Relaxed surfaces of MgZn4S5 (P3m1)

Miller indices refer to the conventional cell with roughly a = 3.9 Å, c = 31.8 Å. A slab's termination, or an adsorbate's site, needn't be the most stable one. Unless it was free, the lattice is the bulk crystal's, which may come from another functional.

A (10-10) slab (8 Mg, 40 S and 32 Zn atoms), relaxed in r2SCAN with the first 40 atoms held:
80
Lattice="3.8444 0 0 0 31.5492 0 0 0 25.4179" pbc="T T F"
S 1.922 3.995 10.489
Mg 1.922 6.453 10.489
S 1.922 10.446 10.489
Zn 1.922 12.785 10.489
S 1.922 16.655 10.489
Zn 1.922 18.994 10.489
S 1.922 22.864 10.489
Zn 1.922 25.204 10.489
S 1.922 29.084 10.489
Mg 1.922 31.542 10.489
S 0 0.884 11.599
Zn 0 3.215 11.599
S 0 7.347 11.599
Zn 0 9.68 11.599
S 0 13.55 11.599
Zn 0 15.89 11.599
S 0 19.76 11.599
Zn 0 22.099 11.599
S 0 25.968 11.599
Zn 0 28.305 11.599
S 0 3.995 13.819
Mg 0 6.453 13.819
S 0 10.446 13.819
Zn 0 12.785 13.819
S 0 16.655 13.819
Zn 0 18.994 13.819
S 0 22.864 13.819
Zn 0 25.204 13.819
S 0 29.084 13.819
Mg 0 31.542 13.819
S 1.922 0.884 14.929
Zn 1.922 3.215 14.929
S 1.922 7.347 14.929
Zn 1.922 9.68 14.929
S 1.922 13.55 14.929
Zn 1.922 15.89 14.929
S 1.922 19.76 14.929
Zn 1.922 22.099 14.929
S 1.922 25.968 14.929
Zn 1.922 28.305 14.929
S 0 3.834 7.044
S 0 28.95 7.043
S 0 10.333 7.091
S 0 16.557 7.087
S 0 22.781 7.086
Mg 0 6.126 7.437
Mg 0 31.247 7.425
Zn 0 12.444 7.71
Zn 0 18.668 7.706
Zn 0 24.894 7.707
S 1.922 0.848 8.188
Zn 1.922 3.255 8.195
S 1.922 7.297 8.175
Zn 1.922 9.7 8.216
Zn 1.922 15.949 8.216
Zn 1.922 22.17 8.212
Zn 1.922 28.395 8.195
S 1.922 13.553 8.269
S 1.922 19.773 8.272
S 1.922 25.991 8.282
S 1.922 4.024 17.146
S 1.922 16.66 17.147
S 1.922 22.887 17.147
S 1.922 29.15 17.142
S 1.922 10.424 17.151
Zn 1.922 12.817 17.202
Zn 1.922 19.051 17.203
Zn 1.922 25.28 17.206
Mg 1.922 0.125 17.301
Mg 1.922 6.548 17.296
Zn 0 15.549 17.712
Zn 0 21.779 17.714
Zn 0 28.025 17.705
Zn 0 2.907 17.764
Zn 0 9.32 17.769
S 0 13.439 18.324
S 0 19.669 18.328
S 0 25.915 18.322
S 0 0.849 18.523
S 0 7.261 18.524

A (11-20) slab (12 Mg, 60 S and 48 Zn atoms), relaxed in r2SCAN:
120
Lattice="6.6587 0 0 0 31.5492 0 0 0 23.931" pbc="T T F"
S 2.343 0.911 6.834
S 2.361 7.351 6.835
S 6.584 3.971 7.028
S 6.617 10.432 7.098
S 2.297 13.545 7.111
S 6.598 16.654 7.122
S 2.278 19.779 7.123
S 6.586 22.896 7.12
S 2.271 26.008 7.116
S 6.56 29.089 7.055
Mg 0.302 6.296 7.289
Mg 0.276 31.42 7.297
Zn 1.884 2.983 7.546
Zn 1.917 9.42 7.568
Zn 0.357 12.562 7.662
Zn 1.884 15.676 7.67
Zn 0.339 18.791 7.673
Zn 1.869 21.914 7.673
Zn 0.325 25.034 7.67
Zn 1.846 28.142 7.653
Mg 3.337 0.114 8.881
Mg 3.35 6.512 8.869
S 5.601 0.935 8.983
Zn 5.542 3.293 8.978
S 5.616 7.33 8.986
Zn 5.568 9.685 9.013
Zn 3.333 12.787 9.027
Zn 5.557 15.914 9.043
Zn 3.321 19.043 9.044
Zn 5.546 22.165 9.044
Zn 3.314 25.288 9.041
Zn 5.527 28.421 9.011
S 3.296 4.035 9.053
S 3.336 10.427 9.092
S 5.553 13.556 9.129
S 3.338 16.685 9.133
S 5.541 19.806 9.132
S 3.326 22.93 9.131
S 5.53 26.059 9.126
S 3.297 29.192 9.099
S 2.255 0.939 10.918
S 2.269 7.322 10.917
Mg 6.646 0.104 11.013
Zn 2.206 3.276 11.021
S 6.625 4.026 10.976
Mg 0.001 6.487 11.013
Zn 2.232 9.662 11.029
S 0.003 10.423 10.991
S 2.225 13.55 10.986
S 0.009 16.68 10.993
S 2.21 19.811 10.993
S 6.655 22.941 10.991
S 2.204 26.068 10.989
Zn 2.198 28.418 11.049
S 6.629 29.189 10.977
Zn 0.004 12.774 11.055
Zn 2.226 15.901 11.054
Zn 6.653 19.031 11.056
Zn 2.213 22.161 11.057
Zn 6.643 25.294 11.053
Mg 3.317 0.104 12.918
Zn 5.536 3.276 12.91
Mg 3.33 6.487 12.918
Zn 5.561 9.662 12.902
S 3.332 10.423 12.94
Zn 3.334 12.774 12.876
S 5.554 13.55 12.945
Zn 5.555 15.901 12.877
S 3.338 16.68 12.938
Zn 3.324 19.031 12.875
S 5.54 19.811 12.938
Zn 5.542 22.161 12.874
S 3.325 22.941 12.94
Zn 3.313 25.294 12.878
S 5.533 26.068 12.943
Zn 5.527 28.418 12.882
S 5.584 0.939 13.013
S 3.296 4.026 12.955
S 5.599 7.322 13.014
S 3.3 29.189 12.954
S 0.006 10.427 14.839
S 2.224 13.556 14.802
S 0.009 16.685 14.798
S 2.212 19.806 14.799
S 6.655 22.93 14.8
S 2.201 26.059 14.805
S 6.626 29.192 14.832
S 2.271 0.935 14.948
S 6.625 4.035 14.878
S 2.287 7.33 14.945
Zn 2.239 9.685 14.918
Zn 0.004 12.787 14.904
Zn 2.228 15.914 14.889
Zn 6.651 19.043 14.888
Zn 2.216 22.165 14.887
Zn 6.643 25.288 14.89
Zn 2.198 28.421 14.92
Zn 2.213 3.293 14.953
Mg 0.008 0.114 15.051
Mg 0.021 6.512 15.062
Zn 3.687 12.562 16.269
Zn 5.214 15.676 16.261
Zn 3.668 18.791 16.258
Zn 5.198 21.914 16.258
Zn 3.654 25.034 16.261
Zn 5.176 28.142 16.278
Zn 5.214 2.983 16.385
Zn 5.246 9.42 16.363
Mg 3.631 6.296 16.642
Mg 3.606 31.42 16.634
S 3.287 10.432 16.833
S 5.627 13.545 16.82
S 3.269 16.654 16.809
S 5.607 19.779 16.808
S 3.256 22.896 16.811
S 5.6 26.008 16.815
S 3.255 3.971 16.903
S 3.231 29.089 16.877
S 5.673 0.911 17.097
S 5.691 7.351 17.096

A (11-21) slab (12 Mg, 60 S and 48 Zn atoms), relaxed in r2SCAN with the first 44 atoms held:
120
Lattice="6.6587 0 0 3.3294 31.6077 0 0 0 25.6896" pbc="T T F"
Zn 6.659 12.528 10.808
S 2.22 13.291 10.855
Zn 2.22 15.627 10.997
S 6.659 16.39 11.044
Zn 6.659 18.726 11.186
S 2.22 19.489 11.233
Zn 8.878 21.824 11.375
S 6.659 22.588 11.421
Zn 6.659 24.923 11.564
S 8.878 25.686 11.61
Zn 8.878 28.018 11.752
S 6.659 28.796 11.8
Mg 6.659 31.249 11.949
S 5.549 0.532 12.003
Zn 5.549 2.859 12.145
S 3.329 3.637 12.193
Mg 3.329 6.09 12.342
S 5.549 6.982 12.396
Zn 5.549 9.312 12.538
S 3.329 10.076 12.585
Zn 3.329 12.411 12.727
S 5.549 13.175 12.774
Zn 5.549 15.51 12.916
S 3.329 16.273 12.962
Zn 3.329 18.609 13.105
S 5.549 19.372 13.151
Zn 5.549 21.708 13.294
S 3.329 22.471 13.34
Zn 3.329 24.806 13.482
S 5.549 25.569 13.529
Zn 5.549 27.901 13.671
S 3.329 28.679 13.718
S 2.22 0.415 13.922
Mg 3.329 31.132 13.868
Zn 2.22 2.742 14.064
S 6.659 3.52 14.111
Mg 6.659 5.974 14.261
S 2.22 6.866 14.315
Zn 2.22 9.195 14.457
S 6.659 9.959 14.504
Zn 6.659 12.294 14.646
S 2.22 13.058 14.692
Zn 2.22 15.393 14.835
S 6.659 16.157 14.881
S 6.491 16.612 7.096
S 2.232 19.658 7.347
S 6.592 22.814 7.515
S 8.945 25.924 7.717
Zn 1.829 16.351 7.798
Zn 6.865 18.773 7.783
S 5.674 0.761 7.891
S 6.573 28.998 7.864
Zn 8.53 21.805 8.004
S 3.261 3.803 8.244
Zn 6.995 24.93 8.193
S 5.676 7.192 8.29
Mg 6.921 31.325 8.253
Zn 8.525 28.033 8.386
Mg 3.608 6.115 8.648
Zn 5.227 2.807 8.7
S 3.291 10.272 8.698
S 5.672 13.309 8.844
Zn 5.251 9.231 9.107
Zn 5.642 15.543 9.093
S 3.452 16.527 9.192
Zn 3.311 18.93 9.27
S 5.513 19.657 9.347
Zn 3.714 12.351 9.386
Zn 5.565 22.031 9.425
S 3.327 22.717 9.509
Zn 3.31 25.096 9.608
S 5.538 25.83 9.713
Zn 5.555 28.215 9.786
S 3.32 28.968 9.897
Mg 3.315 31.472 9.91
S 2.263 0.651 10.009
Zn 2.239 3.02 10.172
S 6.645 3.762 10.258
Mg 6.64 6.266 10.31
S 2.261 7.066 10.383
Zn 2.253 9.414 10.593
S 6.676 10.169 10.661
S 2.215 19.284 15.031
Zn 6.661 18.489 15.086
S 6.665 22.39 15.224
Zn 8.881 21.617 15.263
S 8.871 25.503 15.415
Zn 6.655 24.735 15.451
S 6.645 28.634 15.618
Zn 8.877 27.866 15.656
S 5.591 0.303 15.908
Mg 6.645 31.118 15.93
S 3.309 3.423 16.035
Zn 5.556 2.677 16.055
Mg 3.303 5.927 16.327
S 5.584 6.707 16.301
Zn 5.219 15.065 16.335
Zn 5.542 9.086 16.43
S 3.312 9.809 16.407
Zn 3.702 18.182 16.421
S 5.52 12.86 16.592
Zn 5.205 21.301 16.631
Zn 3.233 12.189 16.767
S 3.262 16.046 16.805
Zn 3.668 24.412 16.819
S 5.631 19.149 17.034
Zn 5.192 27.521 17.012
S 3.259 22.246 17.22
S 5.616 25.352 17.41
Zn 1.891 2.299 17.478
S 3.243 28.427 17.644
Mg 3.585 30.784 17.557
Zn 1.884 8.725 17.867
S 2.341 0.168 18.03
S 6.583 3.23 18.047
Mg 6.913 5.591 17.953
Zn 7.133 11.848 18.082
S 2.332 6.588 18.426
S 6.575 9.681 18.385
S 2.252 12.958 18.589

A (10-11) slab (8 Mg, 40 S and 32 Zn atoms), relaxed in r2SCAN with the first 34 atoms held:
80
Lattice="3.8444 0 0 1.9222 31.7244 0 0 0 28.3278" pbc="T T F"
S 1.922 16.214 11.542
S 3.844 6.84 11.668
Zn 1.922 18.54 11.787
Zn 3.844 9.161 11.913
S 1.922 22.389 12.193
S 3.844 13.01 12.319
Zn 1.922 24.715 12.439
Zn 3.844 15.336 12.565
S 1.922 28.574 12.846
S 3.844 19.185 12.971
Mg 1.922 31.018 13.104
Zn 3.844 21.511 13.217
S 3.844 3.274 13.524
S 3.844 25.358 13.623
Mg 3.844 5.719 13.782
Zn 3.844 27.682 13.868
S 3.844 9.689 14.201
S 1.922 0.064 14.301
Zn 3.844 12.016 14.446
Zn 1.922 2.382 14.546
S 3.844 15.864 14.853
S 1.922 6.491 14.979
Zn 3.844 18.191 15.098
Zn 1.922 8.812 15.224
S 3.844 22.039 15.504
S 1.922 12.66 15.63
Zn 3.844 24.366 15.75
Zn 1.922 14.987 15.876
S 3.844 28.224 16.157
S 1.922 18.835 16.282
Mg 3.844 30.669 16.415
Zn 1.922 21.162 16.528
S 1.922 2.925 16.835
S 1.922 25.009 16.934
S 3.844 10.046 7.518
S 1.922 6.722 8.18
S 3.844 16.372 8.176
Zn 3.844 12.096 8.388
Mg 3.844 5.255 8.542
Zn 1.922 9.246 8.492
S 3.844 22.638 8.81
S 1.922 13.201 9.007
Zn 3.844 18.421 9
Zn 1.922 15.634 9.225
S 3.844 28.84 9.427
S 1.922 19.499 9.639
Zn 3.844 24.674 9.644
Zn 1.922 21.899 9.866
S 1.922 3.773 9.974
Mg 3.844 31.062 10.064
S 1.922 25.729 10.308
Zn 1.922 28.113 10.513
Mg 1.922 6.21 10.559
S 1.922 9.923 10.837
S 3.844 0.505 10.854
Zn 1.922 12.288 11.193
Zn 3.844 2.832 11.251
Zn 1.922 27.344 17.155
Mg 1.922 5.355 17.316
S 1.922 9.346 17.487
S 1.922 31.378 17.64
Zn 1.922 11.693 17.83
Zn 3.844 2.011 17.922
Zn 3.844 8.169 17.989
S 1.922 15.53 18.155
S 3.844 6.069 18.543
Zn 1.922 17.903 18.481
Zn 3.844 14.37 18.612
S 1.922 21.717 18.808
S 3.844 12.21 19
Zn 1.922 24.106 19.143
Zn 3.844 20.564 19.268
S 1.922 27.928 19.435
S 3.844 18.396 19.656
Zn 3.844 26.777 19.905
Mg 1.922 30.458 19.964
S 3.844 2.537 20.137
S 3.844 24.602 20.306
Zn 1.922 1.379 20.606
S 3.844 30.96 21.238
